Relaxed point defects in K2P3 (Fmmm)

Each is one defect in a periodic cell, named by the atoms that it adds and removes. Nearby atoms may have rearranged, and its site needn't be the most stable one. Unless it was free, the lattice is the bulk crystal's, which may come from another functional.

P in place of one K atom (K19P31, charge -2), loosely relaxed in r2SCAN+rVV10:
50
Lattice="-8.5254 -4.6415 -7.0671 -8.5254 -4.6415 7.0671 -4.2627 9.2829 -7.0671" pbc="T T T"
K -10.639 2.348 -10.653
K -14.989 2.272 -10.603
P -12.814 4.319 -9.266
P -15.18 -0.05 -8.146
P -10.366 0.031 -8.117
P -10.886 4.282 -8.122
K -8.654 6.796 -7.215
K -8.456 -2.516 -6.953
K -12.826 1.969 -6.975
K -8.484 2.565 -7.019
K -12.729 -2.029 -6.916
P -18.922 0.029 -6.022
P -15.233 -0.026 -5.993
P -10.319 0.01 -5.964
P -6.628 0.018 -5.996
P -6.117 4.644 -6.043
P -10.985 4.849 -5.976
P -10.915 -4.601 -5.892
P -4.251 4.729 -4.97
P -17.087 0.007 -4.907
P -8.463 0.097 -4.889
P -12.895 4.343 -4.897
P -12.796 -4.673 -4.828
K -10.7 2.411 -3.615
K -15.167 2.462 -3.593
K -14.936 -2.278 -3.514
K -6.335 2.329 -3.547
K -10.318 -2.374 -3.44
P -7.02 -3.455 -2.582
P -17.044 -4.673 -2.153
P -12.805 0.006 -2.236
P -8.489 4.634 -2.193
P -4.227 0.219 -2.075
P -15.176 -4.579 -1.081
P -14.656 0.106 -1.128
P -10.95 0.093 -1.145
P -10.352 4.647 -1.104
P -10.399 -4.868 -1.008
P -2.383 0.058 -0.98
P -6.08 0.151 -1.015
K -12.753 -2.521 -0.083
K -8.448 -2.011 -0.132
K -12.806 2.612 -0.056
K -8.542 2.121 -0.026
K -12.78 -6.716 0.064
P -10.933 0.034 1.001
P -10.369 -4.202 1.089
P -6.106 0.139 1.127
K -6.472 -2.367 3.505
K -10.612 -2.282 3.547

P in place of one K atom (K19P31, charge +1, atomic moments summing to 0.4 μB), loosely relaxed in r2SCAN+rVV10:
50
Lattice="-8.5254 -4.6415 -7.0671 -8.5254 -4.6415 7.0671 -4.2627 9.2829 -7.0671" pbc="T T T"
K -14.893 2.224 -10.593
K -10.699 2.299 -10.639
P -12.837 4.48 -9.199
P -15.234 -0.021 -8.135
P -10.384 0.003 -8.15
P -10.99 4.488 -8.112
K -8.583 6.594 -7.255
K -8.508 2.556 -7.121
K -8.489 -2.557 -7.019
K -12.777 -1.94 -6.979
K -12.845 2 -6.98
P -6.103 4.661 -6.087
P -10.947 -4.656 -6.041
P -15.269 -0.078 -5.996
P -18.955 -0.012 -5.994
P -10.333 0.024 -6.017
P -6.656 0.001 -6.047
P -10.971 4.533 -5.991
P -12.743 -4.685 -5.004
P -4.259 4.624 -4.976
P -17.117 -0.064 -4.893
P -8.484 0.027 -4.917
P -12.812 4.592 -4.859
K -14.955 -2.371 -3.566
K -15.096 2.239 -3.551
K -6.47 2.398 -3.64
K -10.362 -2.352 -3.511
K -10.648 2.29 -3.523
P -5.698 -1.169 -2.68
P -12.751 -0.078 -2.258
P -17.075 -4.655 -2.213
P -4.267 0.394 -2.24
P -8.556 4.667 -2.178
P -14.605 -0.049 -1.163
P -15.219 -4.653 -1.104
P -10.912 -0.085 -1.137
P -2.434 -0.078 -1.11
P -6.15 0.28 -1.135
P -10.404 4.636 -1.065
P -10.416 -4.748 -1.015
K -8.496 -2.173 -0.097
K -12.754 2.496 -0.104
K -12.783 -2.588 -0.042
K -8.617 2.089 -0.003
K -12.849 -6.765 0.102
P -6.096 -0.148 1.029
P -10.927 -0.045 1.006
P -10.415 -4.677 1.116
K -6.431 -2.388 3.536
K -10.571 -2.242 3.457

P in place of one K atom (K19P31, charge -1, atomic moments summing to 0.5 μB), loosely relaxed in r2SCAN+rVV10:
50
Lattice="-8.5254 -4.6415 -7.0671 -8.5254 -4.6415 7.0671 -4.2627 9.2829 -7.0671" pbc="T T T"
K -10.612 2.304 -10.681
K -14.995 2.249 -10.639
P -12.795 4.277 -9.298
P -10.883 4.352 -8.186
P -15.182 -0.003 -8.149
P -10.372 0.063 -8.117
K -8.588 6.806 -7.17
K -8.462 -2.508 -6.951
K -8.477 2.563 -7.046
K -12.739 -2.034 -6.938
K -12.841 2.013 -6.929
P -18.915 0.004 -6.031
P -15.235 -0.006 -5.993
P -10.333 0.048 -5.964
P -6.635 0.021 -5.988
P -6.114 4.649 -6.041
P -10.991 4.771 -6.022
P -10.909 -4.605 -5.913
P -4.255 4.679 -4.957
P -17.087 -0.012 -4.908
P -8.474 0.112 -4.891
P -12.857 4.578 -4.858
P -12.773 -4.661 -4.821
K -10.66 2.38 -3.571
K -14.925 -2.292 -3.531
K -10.371 -2.312 -3.496
K -6.343 2.326 -3.53
K -15.182 2.394 -3.536
P -7.111 -3.397 -2.599
P -17.05 -4.658 -2.156
P -12.804 0.026 -2.229
P -8.49 4.649 -2.208
P -4.226 0.174 -2.091
P -10.36 -4.709 -1.061
P -15.187 -4.582 -1.072
P -14.651 0.085 -1.121
P -10.949 0.054 -1.135
P -10.345 4.639 -1.111
P -6.073 0.107 -1.015
P -2.375 0.062 -1.003
K -12.784 -2.52 -0.077
K -8.484 -2.017 -0.051
K -8.519 2.108 -0.042
K -12.794 2.598 -0.036
K -12.809 -6.729 0.053
P -10.934 -0.01 1.012
P -10.401 -4.463 1.116
P -6.086 0.095 1.127
K -6.409 -2.302 3.544
K -10.65 -2.257 3.58

One K vacancy (K47P72, charge -1), relaxed in r2SCAN+rVV10:
119
Lattice="0 -13.9244 7.0671 -8.5254 0 -14.1341 8.5254 0 -14.1341" pbc="T T T"
P -0.003 -9.299 -23.375
P -0.005 -0.078 -23.331
P 1.844 -0.043 -22.253
P -1.857 -0.037 -22.243
K -0.013 -6.727 -21.229
K 0.056 -11.812 -21.095
K -0.017 -2.559 -21.148
P -1.852 -9.251 -20.135
P 1.848 -9.244 -20.123
P -2.429 -4.648 -20.118
P 2.406 -4.646 -20.117
P -1.873 0 -20.091
P 1.84 -0.034 -20.106
P -0.001 -9.209 -19.046
K -1.929 -11.606 -17.657
K -2.119 -6.963 -17.667
K 2.136 -6.996 -17.654
K -2.135 -2.32 -17.66
K 2.133 -2.312 -17.657
P -4.246 -9.295 -16.3
P 4.266 -9.212 -16.265
P 0.017 -4.644 -16.287
P 4.278 0.001 -16.275
P -2.393 -9.285 -15.209
P 2.417 -9.248 -15.187
P -1.841 -4.654 -15.204
P 1.87 -4.635 -15.195
P -6.109 -0.033 -15.207
P -2.396 0 -15.223
K 4.208 -11.815 -14.214
K 0.052 -11.401 -14.214
K -4.25 -2.56 -14.168
K -4.247 -11.842 -14.142
K 0.016 -7.198 -14.125
K -4.252 -6.744 -14.136
K 4.277 -6.73 -14.081
K 4.276 -2.537 -14.12
K 0.004 -2.093 -14.13
P -6.106 -9.295 -13.061
P -2.392 -9.292 -13.061
P -6.659 -4.651 -13.054
P -1.849 -4.655 -13.055
P -6.112 -0.044 -13.06
P -2.411 -0.038 -13.071
P 2.419 -9.257 -13.039
P 6.131 -9.29 -13.023
P 1.863 -4.634 -13.046
P 6.682 -4.635 -13.047
P 2.422 -0.001 -13.041
P -4.249 -9.283 -11.975
P 0.004 -4.647 -11.962
P -4.263 -0.078 -11.983
P -0.01 -13.911 -11.935
P 4.268 -9.304 -11.934
K -6.393 -11.602 -10.575
K -2.134 -11.609 -10.592
K 2.129 -11.607 -10.604
K 6.398 -11.599 -10.59
K -6.389 -6.973 -10.594
K -2.137 -6.972 -10.591
K 2.132 -6.977 -10.585
K 6.391 -6.971 -10.588
K -6.396 -2.292 -10.593
K -2.138 -2.325 -10.601
K 2.129 -2.312 -10.595
K 6.403 -2.323 -10.586
P -4.259 -13.911 -9.244
P -0.016 -9.286 -9.208
P -4.266 -4.647 -9.22
P 4.244 -4.64 -9.219
P 6.659 -9.287 -8.153
P 2.42 -13.915 -8.123
P 6.136 -13.915 -8.123
P -6.679 -9.252 -8.137
P -1.873 -9.295 -8.123
P 1.841 -9.3 -8.122
P -6.12 -4.641 -8.131
P -2.408 -4.644 -8.134
P 2.386 -4.641 -8.132
P 6.098 -4.641 -8.131
P 1.841 0.001 -8.144
K -4.27 -7.195 -7.052
K 4.251 -7.2 -7.063
K -0.014 -6.747 -7.051
K -0.016 -2.536 -7.066
K -4.271 -2.093 -7.061
K -0.021 -11.846 -7.042
K -4.317 -11.401 -6.961
K 4.279 -11.365 -7.04
K 4.251 -2.091 -7.048
P 6.133 -13.923 -5.975
P -1.871 -9.288 -5.975
P 1.838 -9.288 -5.972
P -2.408 -4.642 -5.983
P 2.385 -4.646 -5.982
P 4.279 -13.914 -4.885
P -0.018 -9.3 -4.883
P -4.265 -4.64 -4.894
P 4.243 -4.649 -4.894
K -2.333 -11.605 -3.525
K 2.133 -11.605 -3.526
K -2.137 -6.963 -3.515
K 2.124 -6.975 -3.524
K -2.133 -2.315 -3.528
K 2.128 -2.307 -3.533
P -0.017 -13.912 -2.165
P 0.003 -4.642 -2.154
P -1.87 -13.922 -1.074
P 2.423 -9.285 -1.076
P 1.861 -4.654 -1.069
P -1.851 -4.634 -1.063
P -2.409 -9.252 -1.041
K -0.016 -11.364 -0.007
K 0.002 -7.197 0.017
K 0.013 -2.093 0.011
P -1.873 -13.914 1.074
P 1.842 -13.911 1.072
P -0.015 -13.923 2.159
P 0.013 -4.645 2.172
